Relaxed structures from a DFT study of the reaction B2H6(g) → BH3* + BH3(g) (dissociative adsorption; one BH3 stays on the Si atom) at the two atoms of one dimer (bare Si and bare P) on otherwise H-covered Si(001)-2×1

They can include metastable forms and reference structures, such as a clean host or a free molecule. Learned potentials proposed many of the starting structures, and made any amorphous part.

A slab (H46PSi111, net moment 1 μB), relaxed in r2SCAN+rVV10 with the first 64 atoms held:
158
Lattice="15.3748 0 0 0 15.3748 0 0 0 27.5" pbc="T T F"
H 1.922 0.789 6
H 5.766 0.789 6
H 9.609 0.789 6
H 13.453 0.789 6
H 1.922 3.055 6
H 5.766 3.055 6
H 9.609 3.055 6
H 13.453 3.055 6
H 1.922 4.633 6
H 5.766 4.633 6
H 9.609 4.633 6
H 13.453 4.633 6
H 1.922 6.899 6
H 5.766 6.899 6
H 9.609 6.899 6
H 13.453 6.899 6
H 1.922 8.476 6
H 5.766 8.476 6
H 9.609 8.476 6
H 13.453 8.476 6
H 1.922 10.742 6
H 5.766 10.742 6
H 9.609 10.742 6
H 13.453 10.742 6
H 1.922 12.32 6
H 5.766 12.32 6
H 9.609 12.32 6
H 13.453 12.32 6
H 1.922 14.586 6
H 5.766 14.586 6
H 9.609 14.586 6
H 13.453 14.586 6
Si 1.922 1.922 6.968
Si 5.766 1.922 6.968
Si 9.609 1.922 6.968
Si 13.453 1.922 6.968
Si 1.922 5.766 6.968
Si 5.766 5.766 6.968
Si 9.609 5.766 6.968
Si 13.453 5.766 6.968
Si 1.922 9.609 6.968
Si 5.766 9.609 6.968
Si 9.609 9.609 6.968
Si 13.453 9.609 6.968
Si 1.922 13.453 6.968
Si 5.766 13.453 6.968
Si 9.609 13.453 6.968
Si 13.453 13.453 6.968
Si 0 1.922 8.327
Si 3.844 1.922 8.327
Si 7.687 1.922 8.327
Si 11.531 1.922 8.327
Si 0 5.766 8.327
Si 3.844 5.766 8.327
Si 7.687 5.766 8.327
Si 11.531 5.766 8.327
Si 0 9.609 8.327
Si 3.844 9.609 8.327
Si 7.687 9.609 8.327
Si 11.531 9.609 8.327
Si 0 13.453 8.327
Si 3.844 13.453 8.327
Si 7.687 13.453 8.327
Si 11.531 13.453 8.327
Si 3.879 0 9.685
Si 7.658 0 9.687
Si 11.565 0 9.685
Si 15.342 0 9.685
Si 3.878 3.845 9.687
Si 7.652 3.842 9.682
Si 11.568 3.842 9.681
Si 15.338 3.846 9.689
Si 3.875 7.687 9.685
Si 7.647 7.687 9.676
Si 11.563 7.687 9.682
Si 15.344 7.687 9.681
Si 3.878 11.53 9.687
Si 7.652 11.533 9.682
Si 11.568 11.532 9.681
Si 15.338 11.528 9.689
Si 9.611 3.83 10.945
Si 9.6 7.687 10.942
Si 9.611 11.545 10.945
Si 1.923 0 10.958
Si 9.614 0 10.965
Si 1.921 3.845 10.959
Si 1.921 7.687 10.959
Si 1.921 11.53 10.959
Si 5.769 0 11.129
Si 13.453 0 11.127
Si 5.769 3.846 11.132
Si 13.446 3.852 11.137
Si 5.766 7.687 11.125
Si 13.456 7.687 11.119
Si 5.769 11.529 11.132
Si 13.446 11.523 11.137
Si 9.603 5.759 12.241
Si 9.603 9.616 12.241
Si 1.924 1.922 12.274
Si 9.614 1.923 12.278
Si 1.92 5.767 12.277
Si 1.92 9.608 12.277
Si 1.924 13.453 12.274
Si 9.614 13.451 12.278
Si 5.77 1.923 12.532
Si 13.453 1.924 12.529
Si 5.771 5.774 12.534
Si 13.442 5.785 12.54
Si 5.771 9.601 12.534
Si 13.442 9.59 12.54
Si 5.77 13.452 12.532
Si 13.453 13.451 12.529
Si 11.381 5.841 13.747
Si 11.381 9.534 13.747
Si 0.111 1.922 13.767
Si 3.736 1.922 13.768
Si 7.804 1.924 13.773
Si 11.426 1.942 13.774
Si 0.106 5.77 13.773
Si 3.735 5.768 13.77
Si 7.816 5.757 13.759
Si 0.106 9.605 13.773
Si 3.735 9.607 13.77
Si 7.816 9.618 13.759
Si 11.426 13.432 13.774
Si 0.111 13.452 13.767
Si 3.736 13.452 13.768
Si 7.804 13.451 13.772
Si 8.573 7.687 14.87
Si 0.718 0 14.986
Si 3.126 0 14.987
Si 8.413 0 14.988
Si 10.821 0 14.987
Si 0.716 3.845 14.987
Si 3.125 3.844 14.987
Si 8.418 3.845 14.991
Si 10.826 3.892 14.984
Si 0.721 7.687 14.996
Si 3.128 7.687 14.993
P 10.89 7.687 15.045
Si 0.716 11.53 14.987
Si 3.125 11.53 14.987
Si 8.418 11.53 14.991
Si 10.825 11.483 14.984
H 0.182 0 16.38
H 3.661 0 16.381
H 7.879 -0.001 16.382
H 11.352 0 16.383
H 0.183 3.841 16.381
H 3.659 3.844 16.382
H 7.878 3.858 16.382
H 11.365 3.892 16.376
H 0.185 7.687 16.389
H 3.668 7.688 16.384
H 0.183 11.533 16.382
H 3.659 11.531 16.381
H 7.878 11.517 16.382
H 11.364 11.483 16.376

A slab (B2H52PSi111, net moment 1 μB), relaxed in r2SCAN+rVV10 with the first 64 atoms held:
166
Lattice="15.3748 0 0 0 15.3748 0 0 0 27.5" pbc="T T F"
H 1.922 0.789 6
H 5.766 0.789 6
H 9.609 0.789 6
H 13.453 0.789 6
H 1.922 3.055 6
H 5.766 3.055 6
H 9.609 3.055 6
H 13.453 3.055 6
H 1.922 4.633 6
H 5.766 4.633 6
H 9.609 4.633 6
H 13.453 4.633 6
H 1.922 6.899 6
H 5.766 6.899 6
H 9.609 6.899 6
H 13.453 6.899 6
H 1.922 8.476 6
H 5.766 8.476 6
H 9.609 8.476 6
H 13.453 8.476 6
H 1.922 10.742 6
H 5.766 10.742 6
H 9.609 10.742 6
H 13.453 10.742 6
H 1.922 12.32 6
H 5.766 12.32 6
H 9.609 12.32 6
H 13.453 12.32 6
H 1.922 14.586 6
H 5.766 14.586 6
H 9.609 14.586 6
H 13.453 14.586 6
Si 1.922 1.922 6.968
Si 5.766 1.922 6.968
Si 9.609 1.922 6.968
Si 13.453 1.922 6.968
Si 1.922 5.766 6.968
Si 5.766 5.766 6.968
Si 9.609 5.766 6.968
Si 13.453 5.766 6.968
Si 1.922 9.609 6.968
Si 5.766 9.609 6.968
Si 9.609 9.609 6.968
Si 13.453 9.609 6.968
Si 1.922 13.453 6.968
Si 5.766 13.453 6.968
Si 9.609 13.453 6.968
Si 13.453 13.453 6.968
Si 0 1.922 8.327
Si 3.844 1.922 8.327
Si 7.687 1.922 8.327
Si 11.531 1.922 8.327
Si 0 5.766 8.327
Si 3.844 5.766 8.327
Si 7.687 5.766 8.327
Si 11.531 5.766 8.327
Si 0 9.609 8.327
Si 3.844 9.609 8.327
Si 7.687 9.609 8.327
Si 11.531 9.609 8.327
Si 0 13.453 8.327
Si 3.844 13.453 8.327
Si 7.687 13.453 8.327
Si 11.531 13.453 8.327
Si 3.879 0 9.686
Si 7.658 0 9.688
Si 11.565 0 9.686
Si 15.342 0 9.685
Si 3.877 3.845 9.687
Si 7.652 3.842 9.682
Si 11.569 3.842 9.681
Si 15.338 3.846 9.689
Si 3.875 7.687 9.685
Si 7.648 7.687 9.676
Si 11.563 7.687 9.682
Si 15.345 7.687 9.681
Si 3.877 11.53 9.687
Si 7.652 11.533 9.682
Si 11.569 11.532 9.681
Si 15.338 11.528 9.689
Si 9.612 3.828 10.943
Si 9.6 7.687 10.942
Si 9.612 11.547 10.943
Si 1.923 0 10.959
Si 9.614 0 10.965
Si 1.921 3.845 10.96
Si 1.921 7.687 10.961
Si 1.921 11.53 10.96
Si 5.769 0 11.129
Si 13.453 0 11.129
Si 5.768 3.845 11.131
Si 13.446 3.852 11.138
Si 5.766 7.687 11.124
Si 13.457 7.687 11.119
Si 5.768 11.53 11.131
Si 13.446 11.523 11.138
Si 9.605 5.757 12.238
Si 9.605 9.617 12.238
Si 1.924 1.922 12.275
Si 9.614 1.923 12.279
Si 1.92 5.766 12.278
Si 1.92 9.608 12.278
Si 1.924 13.453 12.275
Si 9.614 13.451 12.279
Si 5.77 1.922 12.533
Si 13.453 1.924 12.531
Si 5.768 5.773 12.531
Si 13.443 5.785 12.54
Si 5.768 9.602 12.531
Si 13.443 9.59 12.54
Si 5.77 13.452 12.533
Si 13.453 13.45 12.531
Si 11.381 5.84 13.747
Si 11.381 9.534 13.747
Si 0.111 1.923 13.768
Si 3.736 1.923 13.77
Si 7.803 1.924 13.774
Si 11.425 1.943 13.775
Si 0.107 5.77 13.775
Si 3.735 5.767 13.772
Si 7.815 5.75 13.752
Si 0.107 9.605 13.775
Si 3.735 9.608 13.772
Si 7.815 9.623 13.753
Si 7.803 13.45 13.774
Si 11.425 13.431 13.776
Si 0.111 13.452 13.768
Si 3.736 13.452 13.77
Si 8.58 7.687 14.84
Si 0.718 0 14.988
Si 3.127 0 14.988
Si 8.412 0 14.989
Si 10.821 0 14.989
Si 0.717 3.844 14.989
Si 3.126 3.844 14.99
Si 8.418 3.845 14.994
Si 10.825 3.892 14.986
Si 0.721 7.687 14.997
Si 3.129 7.687 14.993
P 10.891 7.687 15.045
Si 0.717 11.53 14.989
Si 3.126 11.53 14.99
Si 8.417 11.529 14.994
Si 10.825 11.482 14.987
H 0.183 0 16.381
H 3.661 0 16.382
H 7.878 -0.001 16.383
H 11.351 0 16.384
H 0.183 3.841 16.383
H 3.661 3.845 16.384
H 7.873 3.861 16.383
H 11.364 3.894 16.378
H 0.187 7.687 16.391
H 3.667 7.687 16.385
H 0.183 11.533 16.383
H 3.661 11.53 16.384
H 7.872 11.513 16.383
H 11.364 11.48 16.379
H 6.647 7.713 17.19
H 8.277 6.676 17.896
H 8.283 8.757 17.87
B 7.71 7.719 17.969
B 5.986 7.729 18.327
H 5.416 6.692 18.445
H 5.423 8.771 18.419
H 7.028 7.735 19.111

A slab (B2H52PSi111, net moment 1 μB), relaxed in r2SCAN+rVV10 with the first 64 atoms held:
166
Lattice="15.3748 0 0 0 15.3748 0 0 0 27.5" pbc="T T F"
H 1.922 0.789 6
H 5.766 0.789 6
H 9.609 0.789 6
H 13.453 0.789 6
H 1.922 3.055 6
H 5.766 3.055 6
H 9.609 3.055 6
H 13.453 3.055 6
H 1.922 4.633 6
H 5.766 4.633 6
H 9.609 4.633 6
H 13.453 4.633 6
H 1.922 6.899 6
H 5.766 6.899 6
H 9.609 6.899 6
H 13.453 6.899 6
H 1.922 8.476 6
H 5.766 8.476 6
H 9.609 8.476 6
H 13.453 8.476 6
H 1.922 10.742 6
H 5.766 10.742 6
H 9.609 10.742 6
H 13.453 10.742 6
H 1.922 12.32 6
H 5.766 12.32 6
H 9.609 12.32 6
H 13.453 12.32 6
H 1.922 14.586 6
H 5.766 14.586 6
H 9.609 14.586 6
H 13.453 14.586 6
Si 1.922 1.922 6.968
Si 5.766 1.922 6.968
Si 9.609 1.922 6.968
Si 13.453 1.922 6.968
Si 1.922 5.766 6.968
Si 5.766 5.766 6.968
Si 9.609 5.766 6.968
Si 13.453 5.766 6.968
Si 1.922 9.609 6.968
Si 5.766 9.609 6.968
Si 9.609 9.609 6.968
Si 13.453 9.609 6.968
Si 1.922 13.453 6.968
Si 5.766 13.453 6.968
Si 9.609 13.453 6.968
Si 13.453 13.453 6.968
Si 0 1.922 8.327
Si 3.844 1.922 8.327
Si 7.687 1.922 8.327
Si 11.531 1.922 8.327
Si 0 5.766 8.327
Si 3.844 5.766 8.327
Si 7.687 5.766 8.327
Si 11.531 5.766 8.327
Si 0 9.609 8.327
Si 3.844 9.609 8.327
Si 7.687 9.609 8.327
Si 11.531 9.609 8.327
Si 0 13.453 8.327
Si 3.844 13.453 8.327
Si 7.687 13.453 8.327
Si 11.531 13.453 8.327
Si 3.879 0 9.686
Si 7.658 0 9.688
Si 11.564 0 9.685
Si 15.343 0 9.685
Si 3.878 3.845 9.688
Si 7.65 3.842 9.683
Si 11.568 3.841 9.678
Si 15.34 3.846 9.688
Si 3.875 7.687 9.686
Si 7.646 7.687 9.677
Si 11.563 7.688 9.68
Si 15.346 7.687 9.681
Si 3.878 11.53 9.688
Si 7.65 11.532 9.683
Si 11.567 11.533 9.679
Si 15.339 11.529 9.688
Si 9.611 3.827 10.942
Si 9.6 7.688 10.94
Si 9.61 11.546 10.944
Si 1.924 0 10.959
Si 9.613 0 10.966
Si 1.922 3.845 10.96
Si 1.922 7.687 10.962
Si 1.922 11.53 10.96
Si 5.769 0 11.131
Si 13.453 0 11.127
Si 5.767 3.849 11.137
Si 13.446 3.848 11.131
Si 5.765 7.687 11.128
Si 13.457 7.688 11.115
Si 5.768 11.526 11.137
Si 13.445 11.527 11.131
Si 9.606 5.756 12.234
Si 9.603 9.617 12.238
Si 1.924 1.923 12.275
Si 9.613 1.923 12.279
Si 1.923 5.766 12.28
Si 1.922 9.609 12.279
Si 1.924 13.452 12.275
Si 9.613 13.451 12.279
Si 5.77 1.924 12.536
Si 13.453 1.924 12.528
Si 5.769 5.777 12.543
Si 13.443 5.78 12.529
Si 5.769 9.597 12.542
Si 13.442 9.595 12.528
Si 5.77 13.451 12.535
Si 13.453 13.451 12.528
Si 11.387 5.837 13.737
Si 11.387 9.538 13.738
Si 0.11 1.923 13.767
Si 3.735 1.924 13.772
Si 7.804 1.926 13.776
Si 11.426 1.942 13.773
Si 0.1 5.765 13.764
Si 3.732 5.771 13.785
Si 7.823 5.756 13.754
Si 0.099 9.611 13.764
Si 3.731 9.605 13.783
Si 7.82 9.618 13.761
Si 11.426 13.433 13.773
Si 0.11 13.453 13.767
Si 3.735 13.452 13.772
Si 7.804 13.45 13.776
Si 8.604 7.685 14.848
Si 0.716 0 14.987
Si 3.125 0 14.989
Si 8.414 0.001 14.99
Si 10.822 0 14.988
Si 0.712 3.845 14.987
Si 3.121 3.844 14.994
Si 8.422 3.849 14.993
Si 10.829 3.893 14.982
Si 0.69 7.688 14.98
Si 3.089 7.688 14.994
P 10.915 7.687 15.033
Si 0.712 11.53 14.987
Si 3.121 11.531 14.993
Si 8.422 11.528 14.994
Si 10.829 11.482 14.982
H 5.954 6.29 16.305
H 0.179 0 16.38
H 3.658 0 16.384
H 7.881 0 16.385
H 11.354 0 16.383
H 0.175 3.844 16.38
H 3.652 3.842 16.39
H 7.881 3.869 16.385
H 11.371 3.898 16.373
H 0.155 7.688 16.374
H 3.56 7.694 16.408
H 0.175 11.53 16.38
H 3.652 11.533 16.388
H 7.883 11.512 16.386
H 11.371 11.479 16.374
H 6.093 8.333 16.676
B 6.151 7.202 17.048
H 7.282 7.007 17.693
H 5.361 7.059 18.099
B 6.491 6.868 18.733
H 6.54 5.737 19.097
H 6.676 7.779 19.473

A slab (B2H52PSi111, net moment 1 μB), relaxed in r2SCAN+rVV10 with the first 64 atoms held:
166
Lattice="15.3748 0 0 0 15.3748 0 0 0 27.5" pbc="T T F"
H 1.922 0.789 6
H 5.766 0.789 6
H 9.609 0.789 6
H 13.453 0.789 6
H 1.922 3.055 6
H 5.766 3.055 6
H 9.609 3.055 6
H 13.453 3.055 6
H 1.922 4.633 6
H 5.766 4.633 6
H 9.609 4.633 6
H 13.453 4.633 6
H 1.922 6.899 6
H 5.766 6.899 6
H 9.609 6.899 6
H 13.453 6.899 6
H 1.922 8.476 6
H 5.766 8.476 6
H 9.609 8.476 6
H 13.453 8.476 6
H 1.922 10.742 6
H 5.766 10.742 6
H 9.609 10.742 6
H 13.453 10.742 6
H 1.922 12.32 6
H 5.766 12.32 6
H 9.609 12.32 6
H 13.453 12.32 6
H 1.922 14.586 6
H 5.766 14.586 6
H 9.609 14.586 6
H 13.453 14.586 6
Si 1.922 1.922 6.968
Si 5.766 1.922 6.968
Si 9.609 1.922 6.968
Si 13.453 1.922 6.968
Si 1.922 5.766 6.968
Si 5.766 5.766 6.968
Si 9.609 5.766 6.968
Si 13.453 5.766 6.968
Si 1.922 9.609 6.968
Si 5.766 9.609 6.968
Si 9.609 9.609 6.968
Si 13.453 9.609 6.968
Si 1.922 13.453 6.968
Si 5.766 13.453 6.968
Si 9.609 13.453 6.968
Si 13.453 13.453 6.968
Si 0 1.922 8.327
Si 3.844 1.922 8.327
Si 7.687 1.922 8.327
Si 11.531 1.922 8.327
Si 0 5.766 8.327
Si 3.844 5.766 8.327
Si 7.687 5.766 8.327
Si 11.531 5.766 8.327
Si 0 9.609 8.327
Si 3.844 9.609 8.327
Si 7.687 9.609 8.327
Si 11.531 9.609 8.327
Si 0 13.453 8.327
Si 3.844 13.453 8.327
Si 7.687 13.453 8.327
Si 11.531 13.453 8.327
Si 3.878 0 9.685
Si 7.657 0 9.686
Si 11.565 0 9.685
Si 15.342 0 9.685
Si 3.877 3.844 9.686
Si 7.652 3.842 9.681
Si 11.569 3.842 9.681
Si 15.338 3.846 9.689
Si 3.875 7.687 9.685
Si 7.648 7.688 9.677
Si 11.563 7.688 9.682
Si 15.344 7.688 9.682
Si 3.877 11.53 9.687
Si 7.653 11.533 9.682
Si 11.569 11.532 9.682
Si 15.337 11.528 9.689
Si 9.611 3.83 10.943
Si 9.601 7.689 10.944
Si 9.612 11.544 10.945
Si 1.923 -0.001 10.959
Si 9.613 0.001 10.963
Si 1.921 3.844 10.959
Si 1.921 7.688 10.961
Si 1.92 11.529 10.96
Si 5.768 0 11.128
Si 13.453 0 11.128
Si 5.769 3.844 11.129
Si 13.447 3.852 11.138
Si 5.766 7.688 11.124
Si 13.457 7.689 11.121
Si 5.769 11.53 11.13
Si 13.447 11.521 11.139
Si 9.601 5.758 12.238
Si 9.606 9.617 12.245
Si 1.923 1.922 12.274
Si 9.614 1.923 12.277
Si 1.92 5.765 12.276
Si 1.918 9.608 12.279
Si 1.922 13.452 12.275
Si 9.612 13.453 12.275
Si 5.77 1.922 12.532
Si 13.453 1.924 12.53
Si 5.77 5.771 12.529
Si 13.444 5.785 12.541
Si 5.771 9.603 12.531
Si 13.444 9.589 12.546
Si 5.769 13.452 12.531
Si 13.453 13.45 12.529
Si 11.38 5.837 13.743
Si 0.111 1.922 13.768
Si 3.736 1.922 13.768
Si 7.803 1.923 13.772
Si 11.426 1.942 13.773
Si 0.109 5.77 13.775
Si 3.737 5.765 13.766
Si 7.814 5.754 13.756
Si 11.383 9.54 13.755
Si 0.108 9.602 13.78
Si 3.737 9.609 13.767
Si 7.814 9.621 13.758
Si 11.424 13.434 13.769
Si 0.11 13.451 13.769
Si 3.735 13.452 13.768
Si 7.802 13.452 13.771
Si 8.559 7.686 14.867
Si 0.718 -0.001 14.987
Si 3.127 0 14.987
Si 8.412 0 14.987
Si 10.82 -0.001 14.986
Si 0.717 3.844 14.99
Si 3.126 3.844 14.988
Si 8.417 3.844 14.991
Si 10.824 3.89 14.983
Si 0.734 7.685 14.996
Si 3.138 7.686 14.986
P 10.873 7.684 15.031
Si 0.717 11.529 14.991
Si 3.127 11.53 14.988
Si 8.417 11.532 14.991
Si 10.823 11.492 14.988
H 0.183 0 16.381
H 3.662 0 16.381
H 7.878 0 16.382
H 0.184 3.841 16.384
H 3.662 3.845 16.381
H 7.876 3.859 16.382
H 11.364 3.893 16.376
H 0.224 7.676 16.396
H 3.678 7.686 16.378
H 0.187 11.534 16.387
H 3.662 11.53 16.381
H 7.874 11.519 16.381
H 11.358 11.517 16.379
H 11.352 15.373 16.381
H 13.484 9.173 16.706
H 12.536 7.591 17.588
B 12.842 8.866 17.662
H 11.885 9.489 17.99
H 14.269 6.85 18.341
B 13.316 7.495 18.639
H 13.663 8.756 18.693
H 12.655 7.227 19.59

A slab (BH49PSi111, net moment 1 μB), relaxed in r2SCAN+rVV10 with the first 64 atoms held:
162
Lattice="15.3748 0 0 0 15.3748 0 0 0 27.5" pbc="T T F"
H 1.922 0.789 6
H 5.766 0.789 6
H 9.609 0.789 6
H 13.453 0.789 6
H 1.922 3.055 6
H 5.766 3.055 6
H 9.609 3.055 6
H 13.453 3.055 6
H 1.922 4.633 6
H 5.766 4.633 6
H 9.609 4.633 6
H 13.453 4.633 6
H 1.922 6.899 6
H 5.766 6.899 6
H 9.609 6.899 6
H 13.453 6.899 6
H 1.922 8.476 6
H 5.766 8.476 6
H 9.609 8.476 6
H 13.453 8.476 6
H 1.922 10.742 6
H 5.766 10.742 6
H 9.609 10.742 6
H 13.453 10.742 6
H 1.922 12.32 6
H 5.766 12.32 6
H 9.609 12.32 6
H 13.453 12.32 6
H 1.922 14.586 6
H 5.766 14.586 6
H 9.609 14.586 6
H 13.453 14.586 6
Si 1.922 1.922 6.968
Si 5.766 1.922 6.968
Si 9.609 1.922 6.968
Si 13.453 1.922 6.968
Si 1.922 5.766 6.968
Si 5.766 5.766 6.968
Si 9.609 5.766 6.968
Si 13.453 5.766 6.968
Si 1.922 9.609 6.968
Si 5.766 9.609 6.968
Si 9.609 9.609 6.968
Si 13.453 9.609 6.968
Si 1.922 13.453 6.968
Si 5.766 13.453 6.968
Si 9.609 13.453 6.968
Si 13.453 13.453 6.968
Si 0 1.922 8.327
Si 3.844 1.922 8.327
Si 7.687 1.922 8.327
Si 11.531 1.922 8.327
Si 0 5.766 8.327
Si 3.844 5.766 8.327
Si 7.687 5.766 8.327
Si 11.531 5.766 8.327
Si 0 9.609 8.327
Si 3.844 9.609 8.327
Si 7.687 9.609 8.327
Si 11.531 9.609 8.327
Si 0 13.453 8.327
Si 3.844 13.453 8.327
Si 7.687 13.453 8.327
Si 11.531 13.453 8.327
Si 3.879 0 9.685
Si 7.658 0 9.688
Si 11.566 0 9.685
Si 15.342 0 9.685
Si 3.878 3.845 9.687
Si 7.65 3.842 9.681
Si 11.57 3.842 9.68
Si 15.339 3.847 9.689
Si 3.874 7.687 9.684
Si 7.646 7.688 9.676
Si 11.568 7.688 9.679
Si 15.347 7.688 9.681
Si 3.875 11.53 9.687
Si 7.649 11.532 9.682
Si 11.568 11.531 9.683
Si 15.337 11.528 9.69
Si 9.612 3.826 10.94
Si 9.603 7.683 10.934
Si 9.607 11.546 10.945
Si 1.923 0 10.959
Si 9.615 0 10.964
Si 1.922 3.846 10.961
Si 1.923 7.688 10.962
Si 1.92 11.529 10.962
Si 5.768 0.002 11.129
Si 13.453 -0.001 11.129
Si 5.769 3.849 11.133
Si 13.447 3.851 11.137
Si 5.764 7.687 11.124
Si 13.459 7.688 11.119
Si 5.766 11.532 11.132
Si 13.445 11.522 11.141
Si 9.611 5.755 12.23
Si 9.615 9.608 12.236
Si 1.925 1.923 12.275
Si 9.615 1.923 12.279
Si 1.925 5.767 12.28
Si 1.922 9.608 12.28
Si 1.923 13.453 12.275
Si 9.615 13.453 12.278
Si 5.771 1.925 12.533
Si 13.455 1.924 12.53
Si 5.773 5.776 12.536
Si 13.448 5.785 12.538
Si 5.762 9.601 12.532
Si 13.443 9.588 12.545
Si 5.769 13.455 12.532
Si 13.453 13.45 12.532
Si 7.829 5.767 13.747
Si 11.386 5.841 13.74
Si 7.813 9.643 13.742
Si 0.112 1.923 13.768
Si 3.736 1.924 13.77
Si 7.804 1.931 13.774
Si 11.427 1.941 13.774
Si 0.11 5.77 13.774
Si 3.738 5.77 13.777
Si 11.382 9.529 13.756
Si 0.108 9.604 13.776
Si 3.734 9.607 13.779
Si 11.425 13.429 13.777
Si 0.111 13.452 13.769
Si 3.735 13.453 13.77
Si 7.803 13.457 13.768
Si 8.579 7.692 14.883
Si 0.719 0.001 14.988
Si 3.127 0.001 14.988
Si 8.411 0.005 14.988
Si 10.82 -0.001 14.988
Si 0.718 3.845 14.989
Si 3.128 3.845 14.99
Si 8.424 3.857 14.987
Si 10.83 3.894 14.981
Si 0.722 7.687 14.998
Si 3.129 7.687 15.003
P 10.901 7.678 15.045
Si 0.717 11.531 14.99
Si 3.127 11.532 14.993
Si 8.412 11.539 14.994
Si 10.819 11.481 14.991
H 0.183 0.001 16.381
H 3.662 0.001 16.382
H 7.877 0 16.382
H 11.351 0 16.384
H 0.183 3.842 16.382
H 3.661 3.842 16.384
H 7.879 3.878 16.376
H 11.37 3.899 16.373
H 0.182 7.685 16.389
H 3.66 7.688 16.396
H 0.182 11.534 16.384
H 3.66 11.535 16.386
H 7.853 11.531 16.374
H 11.358 11.482 16.382
H 6.525 7.973 16.604
B 7.713 8.031 16.758
H 8.299 6.95 16.866
H 8.233 8.968 17.288

A slab (BH49PSi111, net moment 1 μB), relaxed in r2SCAN+rVV10 with the first 64 atoms held:
162
Lattice="15.3748 0 0 0 15.3748 0 0 0 27.5" pbc="T T F"
H 1.922 0.789 6
H 5.766 0.789 6
H 9.609 0.789 6
H 13.453 0.789 6
H 1.922 3.055 6
H 5.766 3.055 6
H 9.609 3.055 6
H 13.453 3.055 6
H 1.922 4.633 6
H 5.766 4.633 6
H 9.609 4.633 6
H 13.453 4.633 6
H 1.922 6.899 6
H 5.766 6.899 6
H 9.609 6.899 6
H 13.453 6.899 6
H 1.922 8.476 6
H 5.766 8.476 6
H 9.609 8.476 6
H 13.453 8.476 6
H 1.922 10.742 6
H 5.766 10.742 6
H 9.609 10.742 6
H 13.453 10.742 6
H 1.922 12.32 6
H 5.766 12.32 6
H 9.609 12.32 6
H 13.453 12.32 6
H 1.922 14.586 6
H 5.766 14.586 6
H 9.609 14.586 6
H 13.453 14.586 6
Si 1.922 1.922 6.968
Si 5.766 1.922 6.968
Si 9.609 1.922 6.968
Si 13.453 1.922 6.968
Si 1.922 5.766 6.968
Si 5.766 5.766 6.968
Si 9.609 5.766 6.968
Si 13.453 5.766 6.968
Si 1.922 9.609 6.968
Si 5.766 9.609 6.968
Si 9.609 9.609 6.968
Si 13.453 9.609 6.968
Si 1.922 13.453 6.968
Si 5.766 13.453 6.968
Si 9.609 13.453 6.968
Si 13.453 13.453 6.968
Si 0 1.922 8.327
Si 3.844 1.922 8.327
Si 7.687 1.922 8.327
Si 11.531 1.922 8.327
Si 0 5.766 8.327
Si 3.844 5.766 8.327
Si 7.687 5.766 8.327
Si 11.531 5.766 8.327
Si 0 9.609 8.327
Si 3.844 9.609 8.327
Si 7.687 9.609 8.327
Si 11.531 9.609 8.327
Si 0 13.453 8.327
Si 3.844 13.453 8.327
Si 7.687 13.453 8.327
Si 11.531 13.453 8.327
Si 3.879 0 9.685
Si 7.658 0 9.688
Si 11.566 0 9.685
Si 15.343 0 9.686
Si 3.878 3.845 9.687
Si 7.65 3.842 9.681
Si 11.57 3.842 9.68
Si 15.339 3.847 9.689
Si 3.874 7.688 9.684
Si 7.646 7.688 9.675
Si 11.569 7.688 9.679
Si 15.347 7.688 9.681
Si 3.875 11.53 9.687
Si 7.648 11.532 9.682
Si 11.568 11.531 9.683
Si 15.337 11.528 9.691
Si 9.612 3.826 10.94
Si 9.603 7.684 10.933
Si 9.607 11.548 10.945
Si 1.923 0 10.959
Si 9.615 0.001 10.963
Si 1.922 3.846 10.961
Si 1.923 7.688 10.962
Si 1.92 11.529 10.962
Si 5.768 0.002 11.129
Si 13.453 -0.001 11.129
Si 5.769 3.849 11.133
Si 13.448 3.851 11.137
Si 5.764 7.687 11.123
Si 13.46 7.688 11.119
Si 5.766 11.532 11.132
Si 13.445 11.522 11.141
Si 9.612 5.755 12.228
Si 9.616 9.608 12.235
Si 1.925 1.922 12.275
Si 9.615 1.923 12.279
Si 1.925 5.767 12.28
Si 1.921 9.608 12.28
Si 1.924 13.453 12.276
Si 9.616 13.454 12.278
Si 5.77 1.925 12.533
Si 13.455 1.924 12.53
Si 5.772 5.777 12.535
Si 13.449 5.785 12.538
Si 5.762 9.6 12.531
Si 13.444 9.588 12.545
Si 13.453 13.45 12.533
Si 5.768 13.455 12.532
Si 7.829 5.768 13.745
Si 11.387 5.84 13.739
Si 7.813 9.646 13.74
Si 0.112 1.923 13.768
Si 3.736 1.923 13.77
Si 7.804 1.932 13.774
Si 11.427 1.942 13.774
Si 0.11 5.77 13.774
Si 3.739 5.77 13.776
Si 11.382 9.53 13.756
Si 0.109 9.604 13.777
Si 3.734 9.607 13.779
Si 11.425 13.43 13.777
Si 0.112 13.452 13.77
Si 3.735 13.453 13.771
Si 7.803 13.458 13.768
Si 8.582 7.693 14.875
Si 0.719 0.001 14.988
Si 3.127 0.001 14.989
Si 8.411 0.006 14.989
Si 10.82 0 14.989
Si 0.718 3.845 14.989
Si 3.128 3.845 14.991
Si 8.425 3.858 14.986
Si 10.831 3.894 14.981
Si 0.722 7.687 14.998
Si 3.129 7.687 15.002
P 10.904 7.677 15.045
Si 0.718 11.531 14.991
Si 3.128 11.532 14.993
Si 8.412 11.54 14.994
Si 10.819 11.481 14.991
H 0.183 0.001 16.382
H 3.663 0.001 16.383
H 7.877 0.001 16.382
H 11.351 0.001 16.384
H 0.184 3.842 16.383
H 3.661 3.842 16.385
H 7.878 3.883 16.374
H 11.369 3.901 16.373
H 0.183 7.685 16.39
H 3.661 7.688 16.395
H 0.183 11.534 16.385
H 3.664 11.532 16.386
H 7.851 11.533 16.373
H 11.357 11.481 16.383
H 6.528 8.01 16.596
B 7.717 8.061 16.741
H 8.298 6.975 16.843
H 8.251 8.993 17.265
